Relaxed structures: amorphous SiO2/HfO2 with an oxide layer of 75% Bi and 25% Sn

Each slab has the added oxide between SiO2 below and HfO2 above. Learned potentials melted, quenched and relaxed it. DFT then relaxed only its middle, for up to 12 steps.

A slab (Bi6Hf24O109Si24Sn2), relaxed in r2SCAN:
165
Lattice="10.5 0 0 0 10.5 0 0 0 30" pbc="T T F"
O 2.688 8.373 5.432
O 8.114 7.74 5.529
O 5.634 8.903 5.472
O 8.917 5.226 5.764
O 0.233 7.231 5.754
O 9.83 2.774 5.977
O 2.514 5.866 6.102
Si 4.132 8.754 6.134
O 7.098 3.295 6.181
Si 9.237 6.753 6.192
O 1.936 1.716 6.253
Si 1.753 7.309 6.28
Si 7.04 8.724 6.276
O 4.581 2.198 6.442
O 4.945 4.82 6.423
Si 8.638 3.799 6.478
O 7.721 10.191 6.495
O 3.812 10.216 6.742
O 10.269 0.332 6.848
Si 0.407 1.832 6.804
Si 5.612 3.394 6.846
Si 3.354 1.25 6.953
Si 3.883 5.871 6.997
O 4.424 7.41 7.022
Si 8.854 0.055 7.608
O 9.16 6.843 7.815
O 6.888 8.104 7.798
O 1.863 7.658 7.899
O 8.757 3.938 8.105
O 0.353 2.418 8.342
O 3.043 1.366 8.522
O 8.46 1.379 8.458
O 5.71 3.415 8.45
O 3.432 5.638 8.552
Si 8.254 7.881 8.669
O 9.001 9.326 8.652
Si 9.342 2.672 8.936
Si 2.546 6.866 9.177
Si 5.268 3.567 10.029
Si 3.4 1.247 10.079
O 7.985 7.32 10.129
O 3.437 7.857 10.086
O 1.771 5.94 10.301
O 4.712 2.112 10.457
O 9.326 2.772 10.519
O 3.819 10.282 10.51
O 4.112 4.551 10.654
O 6.649 3.954 10.772
O 2.061 1.686 10.877
Si 3.26 8.979 11.27
Si 2.75 5.133 11.354
Si 8.46 7.242 11.676
O 1.701 9.149 11.68
O 10.056 7.248 11.852
Si 9.118 2.192 12.012
O 8.529 0.689 12.077
O 1.863 3.973 12.066
O 7.79 5.874 12.238
Si 1.639 2.385 12.253
Si 7.098 4.386 12.279
O 7.843 8.576 12.395
O 3.157 6.137 12.557
O 4.182 8.784 12.594
O 0.089 2.191 12.696
O 8.191 3.279 12.782
Si 8.322 9.948 13.143
O 5.826 4.507 13.241
Bi 5.097 6.592 13.263
Bi 0.767 8.141 13.255
O 2.5 1.755 13.469
O 9.78 9.661 13.879
Bi 5.052 10.385 14.128
O 7.211 10.361 14.219
O 9.625 6.6 14.728
Bi 0.261 4.72 14.854
Si 2.505 1.876 15.117
O 4.401 5.985 15.156
O 4.954 8.725 15.364
O 2.365 3.482 15.522
O 4.016 1.485 15.572
O 9.357 3.434 15.711
O 1.34 1.02 15.802
Bi 9.873 0.107 16.214
Bi 4.38 3.91 16.324
O 7.116 2.298 16.614
Si 8.051 3.615 16.623
O 7.305 5.055 16.594
Sn 4.482 7.308 16.626
Sn 9.648 7.26 16.578
O 0.6 5.703 16.716
O 0.535 8.778 16.68
O 8.289 8.748 16.777
O 3.598 5.678 17.552
O 6.03 7.212 17.998
O 3.511 8.192 18.091
O 5.834 0.08 18.312
O 0.419 0.339 18.279
O 3.161 3.355 18.296
O 8.417 3.622 18.295
O 8.326 0.306 18.379
O 0.594 3.512 18.388
O 8.803 6.757 18.367
O 2.966 0.251 18.498
O 5.852 3.723 18.491
Hf 1.716 5.209 18.479
Hf 7.14 9.033 18.492
Hf 1.674 9.088 18.542
Hf 6.892 1.842 18.64
Hf 7.043 5.434 18.679
Hf 1.743 1.883 18.834
O 1.104 7.134 18.777
Hf 4.404 0.049 19.888
Hf 9.592 0.214 19.946
Hf 9.665 3.621 19.944
Hf 4.385 3.709 19.936
Hf 4.302 7.241 19.87
Hf 9.919 7.114 20.025
O 5.406 1.853 20.08
O 0.296 5.284 20.147
O 5.5 5.592 20.054
O 5.544 8.802 20.06
O 0.262 9.033 20.067
O 8.243 8.866 20.215
O 0.256 1.879 20.29
O 8.167 1.95 20.341
O 2.964 5.386 20.251
O 2.93 1.992 20.44
O 8.215 5.311 20.367
O 2.94 8.883 20.389
O 4.088 0.148 22.026
O 9.337 0.149 22.025
O 9.334 3.65 22.026
O 4.083 3.657 22.024
O 4.089 7.15 22.024
O 9.338 7.152 22.023
O 6.811 0.15 22.217
O 1.561 0.151 22.221
O 1.558 3.651 22.221
O 6.808 3.651 22.22
O 1.564 7.153 22.215
O 6.813 7.152 22.223
Hf 2.674 1.901 22.51
Hf 7.925 1.901 22.51
Hf 2.677 5.402 22.508
Hf 7.925 5.401 22.509
Hf 2.68 8.902 22.509
Hf 7.93 8.901 22.511
Hf 0.092 0.149 23.609
Hf 5.345 0.149 23.608
Hf 0.088 3.65 23.61
Hf 5.337 3.651 23.607
Hf 0.095 7.151 23.605
Hf 5.342 7.151 23.609
O 1.238 1.9 24.037
O 4.048 1.907 23.979
O 6.488 1.899 24.033
O 9.297 1.902 23.983
O 1.238 5.401 24.031
O 4.045 5.404 23.984
O 6.487 5.4 24.034
O 9.298 5.404 23.98
O 1.245 8.899 24.032
O 4.053 8.9 23.984
O 6.494 8.902 24.035
O 9.304 8.902 23.983

A slab (Bi6Hf24O109Si24Sn2), relaxed in r2SCAN:
165
Lattice="10.5 0 0 0 10.5 0 0 0 29" pbc="T T F"
O 8.064 9.692 5.011
O 6.904 7.275 5.252
O 8.141 2.042 5.452
O 1.685 6.778 5.521
O 9.667 7.594 5.526
O 1.143 9.414 5.515
O 4.306 6.373 5.648
Si 8.178 8.204 5.716
O 1.596 1.596 5.829
O 2.412 4.269 5.889
Si 8.206 0.493 6.005
Si 0.683 7.931 6.049
O 10.346 3.455 6.204
Si 2.838 5.842 6.175
Si 5.647 7.048 6.304
Si 0.858 0.258 6.397
O 9.749 0.4 6.519
Si 1.409 3.101 6.462
Si 8.802 3.103 6.528
O 8.108 4.556 6.703
O 5.395 8.51 7.033
O 6.993 0.261 7.1
O 7.948 8.412 7.336
O 6.148 6.028 7.452
O 0.767 7.976 7.68
O 2.857 6.079 7.769
Si 6.639 9.309 7.769
O 8.52 2.298 7.925
O 1.36 10.481 7.92
O 1.627 2.932 8.049
Si 7.375 5.182 8.021
Si 0.899 9.18 8.771
O 6.852 3.969 8.954
O 8.436 5.991 8.963
Si 7.6 2.564 9.298
Si 3.367 6.058 9.315
O 6.441 9.004 9.309
Si 2.309 3.358 9.429
O 9.935 9.474 9.428
O 3.559 4.42 9.47
O 6.655 1.266 9.671
O 4.608 7.078 9.726
O 3.99 9.682 9.75
O 2.751 2.007 10.191
O 2.036 6.405 10.194
Si 5.128 8.622 10.23
O 1.665 8.952 10.16
O 1.084 3.986 10.277
Si 8.546 6.306 10.559
O 8.282 2.898 10.779
O 8.476 7.875 10.888
Si 9.352 9.238 10.91
Si 1.075 5.405 11.034
Si 2.946 9.423 10.975
Si 6.771 0.362 11.066
O 10.017 5.821 11.123
O 7.165 5.714 11.185
O 8.317 10.442 11.193
O 5.841 9.568 11.488
Si 2.331 1.715 11.721
O 3.711 8.286 11.862
O 2.83 0.19 11.984
O 0.761 1.766 12.034
O 4.582 4.998 12.073
O 6.593 1.469 12.261
Si 7.68 2.705 12.293
O 10.269 9.208 12.261
Si 6.161 5.352 12.409
O 1.887 5.183 12.461
O 3.133 2.793 12.675
O 6.81 3.938 12.937
Si 3.299 4.444 12.9
O 8.773 2.436 13.434
O 6.113 6.578 13.433
O 9.275 6.837 13.768
Sn 0.101 1.865 13.876
Bi 8.973 8.891 13.92
Bi 4.175 9.132 13.93
O 3.519 4.473 14.507
O 2.274 8.605 14.559
O 1.96 0.961 14.716
O 0.972 3.41 14.731
O 10.025 0.261 14.914
Bi 0.301 6.084 14.978
Sn 2.822 2.714 15.218
Bi 6.758 6.706 15.472
O 4.546 1.691 15.574
Bi 6.642 2.765 15.593
O 4.899 8.015 15.612
Hf 1.296 9.835 15.725
O 6.145 4.74 15.806
O 9.327 4.911 15.814
O 10.23 8.334 15.776
O 2.917 9.976 17.17
O 2.817 2.77 17.252
O 8.178 2.819 17.391
O 3.018 6.702 17.477
O 5.641 2.746 17.565
Bi 4.284 4.881 17.577
O 0.326 6.447 17.598
O 8.325 6.619 17.609
O 5.69 6.702 17.602
O 5.508 10.05 17.601
O 8.337 10.018 17.573
O 0.375 10.142 17.601
Hf 4.274 1.186 17.749
O 0.163 2.947 17.68
Hf 4.3 8.289 17.729
Hf 9.49 4.736 17.787
Hf 9.498 8.257 17.895
Hf 9.44 1.244 18.019
Hf 1.61 3.017 19.074
Hf 1.696 6.512 19.071
Hf 6.879 9.997 19.124
O 2.814 1.234 19.226
Hf 6.878 2.991 19.152
O 2.738 4.713 19.178
O 8.024 4.697 19.219
Hf 6.959 6.535 19.161
Hf 1.714 10.021 19.157
O 2.834 8.366 19.282
O 8.046 1.27 19.448
O 8.053 8.303 19.41
O 5.53 4.75 19.502
O 0.275 8.286 19.505
O 5.503 8.292 19.535
O 0.253 1.231 19.596
O 5.478 1.25 19.557
O 0.266 4.758 19.551
O 1.394 3.015 21.224
O 6.649 3.012 21.233
O 1.398 6.511 21.224
O 6.649 6.505 21.229
O 1.394 10.009 21.224
O 6.643 10.015 21.231
O 4.119 3.011 21.418
O 9.37 3.015 21.429
O 4.122 6.511 21.426
O 9.37 6.515 21.421
O 4.117 10.014 21.426
O 9.363 10.012 21.416
Hf 5.234 1.264 21.715
Hf 10.479 1.262 21.704
Hf 5.236 4.761 21.712
Hf 10.484 4.766 21.71
Hf 5.232 8.263 21.712
Hf 10.483 8.265 21.706
Hf 2.646 3.011 22.808
Hf 7.897 3.012 22.819
Hf 2.646 6.511 22.812
Hf 7.899 6.512 22.814
Hf 2.643 10.011 22.811
Hf 7.897 10.011 22.813
O 1.347 1.262 23.177
O 3.788 1.266 23.236
O 6.6 1.266 23.192
O 9.042 1.257 23.232
O 1.348 4.767 23.187
O 3.79 4.757 23.231
O 6.6 4.761 23.19
O 9.044 4.767 23.237
O 1.35 8.264 23.181
O 3.791 8.261 23.237
O 6.603 8.261 23.183
O 9.045 8.264 23.234

A slab (Bi6Hf24O109Si24Sn2), relaxed in r2SCAN:
165
Lattice="10.5 0 0 0 10.5 0 0 0 30" pbc="T T F"
O 3.106 8.949 5.317
O 0.48 10.253 5.346
O 5.95 8.423 5.468
O 4.925 0.256 5.797
O 8.492 9.428 5.904
O 8.967 1.576 6.046
Si 4.584 9.181 5.995
Si 1.683 9.349 6.04
O 7.892 6.78 6.143
Si 9.61 0.079 6.224
Si 7.364 8.308 6.312
O 0.907 7.991 6.433
O 6.48 2.259 6.56
O 8.209 4.13 6.736
O 10.202 5.732 6.855
Si 5.309 1.259 7.001
Si 8.014 2.541 6.968
Si 8.597 5.654 7.087
O 3.987 2.076 7.37
O 2.145 10.183 7.352
Si 0.682 6.831 7.511
O 4.511 8.769 7.589
O 10.131 0.107 7.782
O 2.105 6.207 7.883
O 7.072 8.589 7.895
Si 1.116 0.447 8.345
O 5.833 0.377 8.264
O 1.533 2.036 8.33
O 8.243 2.182 8.54
Si 5.747 9.278 8.534
Si 3.064 2.583 8.568
O 3.358 4.165 8.636
O 8.265 6.064 8.636
O 0.012 7.313 8.916
Si 2.675 5.5 9.203
Si 9.172 6.879 9.723
O 1.392 10.359 9.798
O 3.595 1.964 9.963
Si 8.338 2.059 10.145
O 3.593 6.511 10.079
O 5.536 8.875 10.073
O 1.519 4.961 10.223
O 8.664 8.218 10.484
O 9.408 0.921 10.574
O 8.916 3.443 10.699
O 6.941 1.675 10.9
O 9.386 5.878 10.938
O 2.114 8.397 11.3
Si 1.719 9.963 11.305
Si 3.126 7.177 11.496
Si 3.397 1.978 11.556
Si 5.605 8.772 11.693
Si 1.686 4.627 11.807
Si 9.239 4.55 11.819
O 2.797 0.514 11.936
O 2.501 3.249 12.021
Si 9.608 0.474 12.136
Si 8.395 8.353 12.101
O 0.434 10.068 12.234
Si 6.163 1.298 12.286
O 4.8 2.216 12.313
O 4.383 7.839 12.259
O 6.837 7.916 12.266
O 5.583 10.267 12.272
O 2.522 5.939 12.394
O 0.253 4.447 12.495
O 8.418 9.931 12.488
O 8.213 4.49 13.041
O 9.312 7.468 13.038
O 9.735 1.742 13.088
O 6.935 1.606 13.642
Bi 5.108 5.181 14.233
Bi 8.488 2.715 14.463
Bi 9.991 6.757 14.826
O 3.374 4.618 15.071
O 0.209 8.644 15.216
O 6.168 3.726 15.325
O 8.905 0.952 15.945
O 6.212 9.429 15.938
O 8.346 7.194 15.971
Bi 4.091 9.619 16.084
O 5.875 6.047 16.324
Sn 9.885 9.868 16.463
Bi 3.003 3.119 16.585
Si 6.206 4.475 16.797
O 4.613 0.92 16.892
Hf 6.842 7.814 17.028
Bi 6.776 0.85 17.286
O 1.387 4.1 17.422
O 7.619 4.124 17.461
O 1.051 9.917 17.501
O 4.831 3.962 17.561
O 8.284 9.37 17.636
O 4.643 8.524 17.785
O 7.033 7.65 19.023
O 6.394 2.529 19.24
O 2.939 2.758 19.213
O 9.88 2.81 19.241
O 9.822 5.291 19.336
O 2.96 0.111 19.36
Hf 1.109 4.048 19.369
O 2.989 5.25 19.435
O 6.367 10.323 19.361
O 9.793 0.142 19.451
Hf 8.137 3.926 19.484
O 6.34 5.132 19.51
Hf 1.12 9.579 19.451
Hf 4.646 3.925 19.684
Hf 4.438 9.258 19.665
O 10.182 8.133 19.804
Hf 8.303 9.19 19.791
O 2.543 8.175 19.961
Hf 6.394 1.328 20.895
Hf 2.88 1.486 20.874
Hf 9.897 1.544 20.886
Hf 3.046 6.502 20.928
Hf 9.79 6.499 20.907
Sn 6.514 6.569 20.889
O 4.853 7.689 20.854
O 1.167 2.665 21.028
O 8.107 2.55 21.073
O 4.661 2.518 21.153
O 1.157 0.084 21.308
O 8.161 5.221 21.317
O 1.143 5.592 21.286
O 8.115 7.781 21.277
O 8.089 0.017 21.369
O 4.647 5.224 21.408
O 4.652 10.494 21.356
O 2.896 1.193 23.022
O 6.397 1.193 23.026
O 9.897 1.194 23.026
O 2.898 6.445 23.032
O 6.397 6.441 23.029
O 9.9 6.445 23.028
O 2.901 3.917 23.221
O 6.399 3.914 23.223
O 9.9 3.918 23.226
O 2.9 9.166 23.224
O 6.4 9.164 23.22
O 9.899 9.166 23.222
Hf 1.15 5.032 23.513
Hf 4.65 5.031 23.511
Hf 8.15 5.029 23.511
Hf 1.148 10.28 23.507
Hf 4.651 10.278 23.506
Hf 8.151 10.28 23.509
Hf 2.899 2.442 24.608
Hf 6.399 2.442 24.612
Hf 9.899 2.442 24.612
Hf 2.898 7.695 24.616
Hf 6.399 7.693 24.613
Hf 9.899 7.694 24.613
O 1.149 1.147 24.979
O 4.649 1.147 24.977
O 8.15 1.146 24.983
O 1.152 3.588 25.036
O 4.649 3.588 25.036
O 8.148 3.588 25.038
O 1.148 6.399 24.987
O 4.651 6.397 24.985
O 8.15 6.398 24.982
O 1.149 8.841 25.036
O 4.65 8.839 25.037
O 8.148 8.839 25.037

A slab (Bi6Hf24O109Si24Sn2), relaxed in r2SCAN:
165
Lattice="10.5 0 0 0 10.5 0 0 0 30" pbc="T T F"
O 5.563 3.87 5.418
O 8.309 4.967 5.432
O 2.836 3.386 5.652
O 0.028 6.51 5.691
O 0.514 9.245 5.807
O 0.252 3.848 5.915
O 1.137 1.319 6.109
Si 7.028 4.199 6.119
Si 9.777 5.136 6.154
O 6.629 0.207 6.312
O 9.182 0.542 6.331
O 7.637 2.713 6.328
Si 4.324 3.213 6.294
O 4.456 1.588 6.422
Si 1.472 2.885 6.388
Si 0.607 7.782 6.521
O 4.326 9.26 6.471
Si 0.201 0.11 6.642
Si 7.81 1.194 6.827
O 2.194 7.564 6.84
Si 5.103 0.162 6.864
O 6.644 5.121 7.414
Si 3.623 8.075 7.41
O 4.559 6.758 7.624
O 4.365 4.037 7.716
O 9.522 5.233 7.741
O 10.154 7.907 7.845
O 1.792 2.909 7.98
Si 5.218 5.362 8.183
O 0.399 10.289 8.264
O 7.838 1.337 8.429
O 5.194 0.178 8.472
O 3.38 8.829 8.836
Si 10.381 8.952 9.077
Si 9.482 4.694 9.26
Si 1.66 3.733 9.359
O 1.816 5.387 9.395
O 8.085 3.902 9.459
Si 4.293 9.925 9.61
Si 7.821 2.315 9.689
O 0.079 3.563 9.671
O 5.462 5.404 9.748
O 1.013 8.054 9.882
O 9.856 5.976 10.194
Si 0.921 6.491 10.296
O 9.284 9.246 10.252
O 6.366 2.196 10.383
O 2.648 2.984 10.383
O 3.365 0.448 10.462
O 5.247 9.108 10.6
O 8.903 1.779 10.745
Si 5.276 5.423 11.344
Si 3.149 1.783 11.35
O 3.739 5.085 11.628
O 1.497 6.434 11.795
Si 6.051 2.64 11.901
O 5.783 6.835 11.899
Si 8.93 9.13 11.885
Si 5.786 8.462 11.975
O 4.546 2.114 12.141
O 6.148 4.246 12.06
O 7.324 8.927 12.066
Si 8.912 1.618 12.333
O 1.997 1.596 12.481
O 9.199 0.074 12.634
Si 2.515 5.482 12.602
O 7.336 2.06 12.845
O 9.694 8.035 12.756
O 10.053 2.508 13.034
O 1.682 4.168 13.024
O 4.9 8.907 13.24
Si 1.151 2.677 13.388
O 3.218 6.318 13.778
Bi 3.16 8.322 14.279
Bi 8.481 7.185 14.445
O 8.228 4.177 14.832
O 1.396 2.437 14.948
O 5.183 2.413 14.966
Sn 7.103 2.652 15.19
O 9.81 6.144 15.631
O 7.373 0.805 15.857
O 8.567 8.738 15.869
O 4.162 7.825 15.979
O 2.44 5.477 16.213
Bi 4.448 1.086 16.402
Bi 4.557 5.745 16.353
Bi 9.209 0.077 16.539
Sn 1.594 3.779 16.458
O 7.042 6.271 16.575
Hf 8.627 4.939 16.732
O 3.248 2.736 16.988
O 7.043 3.459 17.018
O 10.227 3.479 17.013
Bi 6.965 7.839 18.049
O 4.696 6.647 18.329
O 5.177 1.56 18.378
O 8.938 6.801 18.452
O 8.969 9.568 18.474
O 8.622 1.675 18.616
O 4.8 9.397 18.576
O 1.677 4.147 18.688
O 1.573 6.896 18.693
O 1.595 9.397 18.676
O 1.515 1.681 18.752
O 5.048 4.056 18.844
O 8.592 4.251 18.811
Hf 6.854 2.926 18.972
Hf 3.281 8.114 19.02
Hf 3.342 2.825 19.095
Hf 10.321 2.831 19.094
Hf 10.451 8.061 19.086
O 6.808 6.624 19.959
Hf 5.172 0.088 20.149
Hf 8.537 0.234 20.201
Hf 1.577 0.255 20.214
Hf 1.62 5.52 20.236
Hf 5.086 5.524 20.206
O 6.791 1.406 20.34
Hf 8.58 5.62 20.269
O 3.44 1.306 20.381
O 10.284 1.348 20.521
O 3.38 6.668 20.492
O 10.356 6.671 20.568
O 6.892 9.418 20.624
O 3.286 4.127 20.701
O 10.389 4.135 20.666
O 6.869 4.179 20.691
O 3.312 9.318 20.685
O 10.339 9.336 20.673
O 1.592 0.025 22.334
O 5.096 0.023 22.333
O 8.595 0.026 22.334
O 1.601 5.275 22.347
O 5.099 5.274 22.347
O 8.602 5.28 22.353
O 1.596 2.748 22.538
O 5.099 2.748 22.536
O 8.598 2.752 22.542
O 1.6 7.995 22.531
O 5.098 7.993 22.532
O 8.599 7.998 22.54
Hf 3.348 3.863 22.827
Hf 6.848 3.866 22.832
Hf 10.349 3.866 22.835
Hf 3.349 9.112 22.814
Hf 6.847 9.111 22.817
Hf 10.35 9.114 22.816
Hf 1.595 1.273 23.922
Hf 5.096 1.273 23.921
Hf 8.595 1.274 23.923
Hf 1.602 6.529 23.929
Hf 5.099 6.527 23.93
Hf 8.601 6.53 23.936
O 3.352 5.232 24.302
O 6.849 5.232 24.308
O 10.356 5.233 24.311
O 3.35 7.677 24.35
O 10.353 7.676 24.349
O 3.346 10.48 24.285
O 6.845 10.479 24.29
O 10.344 10.479 24.291
O 3.346 2.421 24.351
O 6.845 2.421 24.355
O 10.346 2.42 24.356
O 6.847 7.675 24.351

A slab (Bi6Hf24O109Si24Sn2), relaxed in r2SCAN:
165
Lattice="10.5 0 0 0 10.5 0 0 0 30" pbc="T T F"
O 8.124 0.929 5.407
O 9.106 3.44 5.608
O 7.974 6.078 5.551
O 7.489 8.835 5.624
O 5.513 0.102 5.72
O 0.269 1.223 5.679
Si 9.298 1.867 6.045
Si 7.098 10.354 6.069
O 2.879 0.58 6.219
O 4.642 2.486 6.312
Si 8.251 4.642 6.33
O 5.643 7.14 6.344
Si 7.268 7.373 6.305
O 6.774 4.021 6.529
O 1.047 9.253 6.484
Si 1.318 0.357 6.6
Si 4.408 0.924 6.604
O 4.247 4.987 6.566
O 2.831 7.26 6.663
Si 5.257 3.793 6.998
Si 4.265 6.544 6.986
Si 1.547 7.996 7.39
O 7.22 0.104 7.681
O 9.171 1.807 7.665
O 9.016 5.047 7.719
O 0.276 7.023 7.673
O 8.074 7.434 7.738
O 1.049 0.831 8.136
O 4.71 0.629 8.194
Si 9.333 6.546 8.293
O 5.75 8.758 8.497
O 5.366 3.629 8.611
O 4.401 6.579 8.608
Si 6.03 10.327 8.734
Si 10.263 1.562 8.818
O 2.059 8.61 8.797
O 2.837 3.448 9.171
O 0.185 3.026 9.347
Si 5.181 7.651 9.499
Si 4.33 3.612 9.89
O 9.423 6.594 9.915
O 9.727 0.574 9.995
Si 1.574 3.13 10.148
O 6.393 0.192 10.252
O 6.446 7.135 10.345
Si 2.511 8.274 10.277
O 1.985 6.78 10.536
O 4.111 8.341 10.502
O 1.806 1.661 10.768
O 4.477 4.984 10.77
O 4.444 2.469 11.074
O 1.836 9.4 11.17
O 1.393 4.274 11.263
Si 9.49 7.162 11.436
O 9.611 8.779 11.371
Si 9.634 10.408 11.473
Si 6.719 0.049 11.836
Si 1.839 0.397 11.761
Si 1.641 5.784 11.754
Si 6.626 7.444 11.922
O 8.259 0.432 12.14
O 0.199 6.412 12.278
O 8.11 6.854 12.276
O 6.563 9.008 12.295
O 0.351 0.397 12.448
Si 4.522 5.393 12.36
O 3.238 0.513 12.518
Si 4.345 1.735 12.554
O 5.781 0.984 12.741
O 2.94 5.739 12.73
O 5.343 6.803 12.653
O 5.446 4.366 13.159
O 3.862 2.48 13.884
O 0.985 3.783 14.522
O 7.807 3.923 14.763
Bi 6.146 5.208 15.03
Bi 10.118 5.246 15.103
O 3.909 4.986 15.228
Hf 2.648 3.243 15.29
O 1.168 6.484 15.74
Bi 8.265 10.166 15.78
O 9.402 1.618 16.03
O 6.852 1.339 16.16
O 2.149 1.459 16.186
Sn 7.974 3.025 16.539
Bi 5.035 0.399 16.582
Bi 2.952 6.205 16.681
O 6.447 9.36 16.887
O 6.258 4.082 16.968
O 9.588 4.266 16.963
O 2.511 4.168 17.136
O 9.885 9.796 17.064
Sn 0.482 1.164 17.168
O 0.774 2.631 18.611
O 8.005 2.726 18.601
O 4.927 0.249 18.675
O 0.858 7.983 18.847
O 4.699 8.032 18.834
O 8.054 7.987 18.822
O 0.839 0.149 18.885
O 4.43 2.799 18.862
O 4.418 5.319 18.884
O 8.032 0.029 18.962
O 0.978 5.213 19.01
O 7.947 5.222 19.006
Bi 2.74 9.16 18.996
Hf 6.148 4.053 19.095
Hf 9.713 4.101 19.115
Hf 2.743 3.997 19.198
Hf 6.386 9.163 19.174
Hf 9.701 9.179 19.207
Hf 4.518 1.414 20.381
Hf 7.97 1.406 20.39
Hf 0.959 6.642 20.439
Hf 8.005 6.636 20.441
Hf 4.546 6.672 20.425
Hf 0.894 1.438 20.467
O 6.281 2.555 20.539
O 2.623 2.512 20.584
O 9.684 2.584 20.582
O 2.753 7.739 20.576
O 6.316 7.787 20.718
O 9.719 7.78 20.734
O 2.827 0.01 20.75
O 6.204 0.002 20.848
O 6.164 5.248 20.837
O 9.773 -0.001 20.877
O 2.768 5.242 20.877
O 9.735 5.26 20.867
O 0.989 1.136 22.533
O 4.489 1.143 22.53
O 7.989 1.143 22.532
O 0.993 6.386 22.537
O 4.49 6.394 22.535
O 7.989 6.395 22.537
O 0.992 3.86 22.728
O 4.49 3.868 22.731
O 7.993 3.869 22.725
O 0.99 9.11 22.718
O 4.491 9.116 22.732
O 7.989 9.117 22.73
Hf 2.74 4.981 23.02
Hf 6.242 4.985 23.016
Hf 9.744 4.983 23.019
Hf 2.739 10.23 23.012
Hf 6.239 10.233 23.017
Hf 9.741 10.232 23.013
Hf 0.989 2.392 24.118
Hf 4.489 2.395 24.116
Hf 7.99 2.399 24.114
Hf 0.99 7.647 24.117
Hf 4.489 7.645 24.121
Hf 7.989 7.648 24.122
O 2.739 1.1 24.484
O 6.237 1.105 24.487
O 9.739 1.102 24.485
O 2.738 3.542 24.548
O 6.242 3.545 24.54
O 9.74 3.544 24.545
O 2.743 6.353 24.491
O 6.238 6.354 24.489
O 9.74 6.354 24.49
O 2.735 8.795 24.543
O 6.24 8.796 24.549
O 9.744 8.797 24.541
